Relaxed structures: Pd2Au

Films of Pd2Au with (001) faces were cut to different thicknesses. Each has the bulk's composition, and bare surfaces. Indices refer to the conventional cell of the ordered crystal (C2/c). On the hexagonal axes of the simpler crystal in which Pd and Au aren't told apart, (001) is of the type {0001}. The in-plane lattice was held at the bulk's, and all atoms relaxed.

Pd2Au (C2/c), relaxed in r2SCAN (VASP):
{"group": "C2/c", "cell": {"a": 8.368, "b": 4.88, "c": 5.462, "beta": 121.21}, "sites": [["Au", "4e", 0, 0.4099, 0.25], ["Pd", "8f", 0.1661, 0.0874, 0.7516]]}

Pd2Au (C2/c), relaxed in PBEsol (VASP):
{"group": "C2/c", "cell": {"a": 8.285, "b": 4.821, "c": 5.401, "beta": 121.13}, "sites": [["Au", "4e", 0, 0.4109, 0.25], ["Pd", "8f", 0.1662, 0.0864, 0.7515]]}

The (001) surface of Pd2Au (C2/c), 4.6 Å film, relaxed in r2SCAN (VASP):
6
Lattice="4.8431 0.005 0 -2.3891 4.2129 0 0 0 15.3248" pbc="T T F"
Au -0.365 3.538 6.437
Pd -0.392 0.731 6.529
Pd 2.043 2.133 6.529
Pd 2.752 0.723 8.796
Pd 0.344 2.12 8.796
Au 2.772 3.53 8.888

The (001) surface of Pd2Au (C2/c), 4.6 Å film, relaxed in PBEsol (VASP):
6
Lattice="4.7927 0.0001 0 -2.3684 4.1666 0 0 0 15.3248" pbc="T T F"
Pd -0.404 0.721 6.543
Pd 2.003 2.106 6.542
Au -0.383 3.497 6.455
Pd 2.739 0.712 8.783
Pd 0.354 2.097 8.782
Au 2.757 3.488 8.87

The (001) surface of Pd2Au (C2/c), 6.9 Å film, relaxed in r2SCAN (VASP):
9
Lattice="4.8431 0.005 0 -2.3891 4.2129 0 0 0 17.6372" pbc="T T F"
Au -0.37 3.541 6.434
Pd -0.402 0.738 6.528
Pd 2.036 2.133 6.51
Pd 2.766 0.707 8.823
Pd 0.366 2.103 8.814
Au 2.791 3.511 8.819
Pd 1.967 2.173 11.127
Pd -0.43 3.577 11.109
Au 4.38 0.778 11.203

The (001) surface of Pd2Au (C2/c), 6.9 Å film, relaxed in PBEsol (VASP):
9
Lattice="4.7927 0.0001 0 -2.3684 4.1666 0 0 0 17.6372" pbc="T T F"
Pd 1.997 2.107 6.539
Au -0.384 3.501 6.46
Pd -0.413 0.73 6.551
Pd 2.746 0.705 8.822
Pd 0.364 2.092 8.816
Au 2.767 3.481 8.819
Pd 1.952 2.132 11.099
Pd -0.422 3.524 11.086
Au 4.341 0.752 11.177

The (001) surface of Pd2Au (C2/c), 9.2 Å film, relaxed in r2SCAN (VASP):
12
Lattice="4.8431 0.005 0 -2.3891 4.2129 0 0 0 19.9497" pbc="T T F"
Au -0.367 3.544 6.424
Pd -0.402 0.738 6.512
Pd 2.038 2.13 6.502
Pd 2.752 0.712 8.828
Pd 0.357 2.112 8.807
Au 2.78 3.513 8.809
Au -0.43 0.766 11.141
Pd 1.993 2.167 11.143
Pd -0.402 3.566 11.122
Pd 0.312 2.148 13.448
Pd 2.752 3.541 13.438
Au 2.717 0.735 13.525

The (001) surface of Pd2Au (C2/c), 9.2 Å film, relaxed in PBEsol (VASP):
12
Lattice="4.7927 0.0001 0 -2.3684 4.1666 0 0 0 19.9497" pbc="T T F"
Pd 1.99 2.104 6.539
Au -0.39 3.501 6.467
Pd 4.372 0.728 6.551
Pd 2.729 0.709 8.837
Pd 0.356 2.095 8.821
Au 2.754 3.477 8.82
Au 4.36 0.75 11.129
Pd 1.965 2.132 11.128
Pd -0.408 3.518 11.113
Pd 0.331 2.123 13.41
Pd 2.742 3.498 13.399
Au 2.712 0.726 13.483

The (001) surface of Pd2Au (C2/c), 11.6 Å film, relaxed in r2SCAN (VASP):
15
Lattice="4.8431 0.005 0 -2.3891 4.2129 0 0 0 22.2621" pbc="T T F"
Au -0.383 3.548 6.421
Pd -0.417 0.742 6.503
Pd 2.021 2.136 6.492
Pd 2.745 0.726 8.815
Pd 0.349 2.122 8.799
Au 2.772 3.522 8.8
Au 4.402 0.774 11.131
Pd 1.98 2.172 11.139
Pd -0.417 3.566 11.123
Pd 2.791 3.523 13.447
Au 2.755 0.709 13.462
Pd 0.345 2.124 13.464
Pd 4.367 0.781 15.759
Au 1.946 2.192 15.841
Pd -0.469 3.584 15.77

The (001) surface of Pd2Au (C2/c), 11.6 Å film, relaxed in PBEsol (VASP):
15
Lattice="4.7927 0.0001 0 -2.3684 4.1666 0 0 0 22.2621" pbc="T T F"
Pd 4.373 0.73 6.55
Pd 1.99 2.106 6.537
Au -0.389 3.503 6.468
Pd 2.728 0.718 8.836
Pd 0.355 2.102 8.821
Au 2.752 3.482 8.822
Au 4.354 0.757 11.131
Pd 1.955 2.14 11.137
Pd -0.419 3.521 11.125
Au 2.722 0.711 13.441
Pd 0.338 2.112 13.441
Pd 2.755 3.491 13.426
Pd 4.321 0.761 15.713
Pd -0.467 3.535 15.725
Au 1.924 2.158 15.794
